Relaxed structures from a DFT study of gaseous Mo(C4H6)(CO)4; name: (butadiene)tetracarbonylmolybdenum

They can include metastable forms and fragments. An ion may have rearranged or come apart. Learned potentials proposed many of the starting structures.

The neutral form of Mo(C4H6)(CO)4 (8 C, 6 H, 1 Mo and 4 O atoms, singlet), relaxed in ωB97X-D3(BJ):
19
pbc="F F F"
Mo -0.222 -0.477 -0.298
C 0.209 1.85 -0.572
C -0.439 1.591 0.638
C 0.154 0.705 1.616
C 1.385 0.092 1.367
H 1.298 1.911 -0.62
H -0.327 2.405 -1.346
H -1.458 1.948 0.81
H -0.438 0.424 2.491
H 2.166 0.614 0.81
H 1.736 -0.679 2.057
C -2.058 -0.824 0.506
O -3.1 -1.089 0.899
C 1.483 -0.604 -1.455
O 2.409 -0.705 -2.113
C -1.228 -0.579 -2.032
O -1.801 -0.585 -3.025
C 0.029 -2.443 0.022
O 0.204 -3.554 0.245

The cation of Mo(C4H6)(CO)4 (8 C, 6 H, 1 Mo and 4 O atoms, charge +1, doublet), relaxed in ωB97X-D3(BJ):
19
pbc="F F F"
Mo -0.255 -0.507 -0.303
C 0.173 1.799 -0.596
C -0.464 1.559 0.623
C 0.131 0.672 1.602
C 1.35 0.043 1.343
H 1.261 1.861 -0.664
H -0.373 2.345 -1.371
H -1.477 1.931 0.802
H -0.453 0.405 2.488
H 2.141 0.55 0.784
H 1.692 -0.737 2.029
C -2.121 -0.75 0.606
O -3.136 -0.901 1.081
C 1.475 -0.62 -1.456
O 2.406 -0.699 -2.093
C -1.225 -0.462 -2.172
O -1.712 -0.362 -3.185
C 0.153 -2.533 0.108
O 0.433 -3.593 0.373

The anion of Mo(C4H6)(CO)4 (8 C, 6 H, 1 Mo and 4 O atoms, charge -1, doublet), relaxed in ωB97X-D3(BJ):
19
pbc="F F F"
Mo -0.168 -0.842 -0.059
C 0.19 2.313 -1.074
C -0.613 1.79 -0.053
C -0.171 1.162 1.155
C 1.101 0.581 1.378
H 1.278 2.208 -1.059
H -0.263 2.752 -1.967
H -1.688 1.999 -0.105
H -0.919 1.071 1.949
H 1.971 0.931 0.815
H 1.321 0.199 2.379
C -1.715 -1.352 1.134
O -2.609 -1.734 1.762
C 1.36 -0.616 -1.392
O 2.218 -0.6 -2.162
C -1.206 -1.639 -1.526
O -1.797 -2.126 -2.404
C 0.62 -2.542 0.447
O 1.09 -3.555 0.783
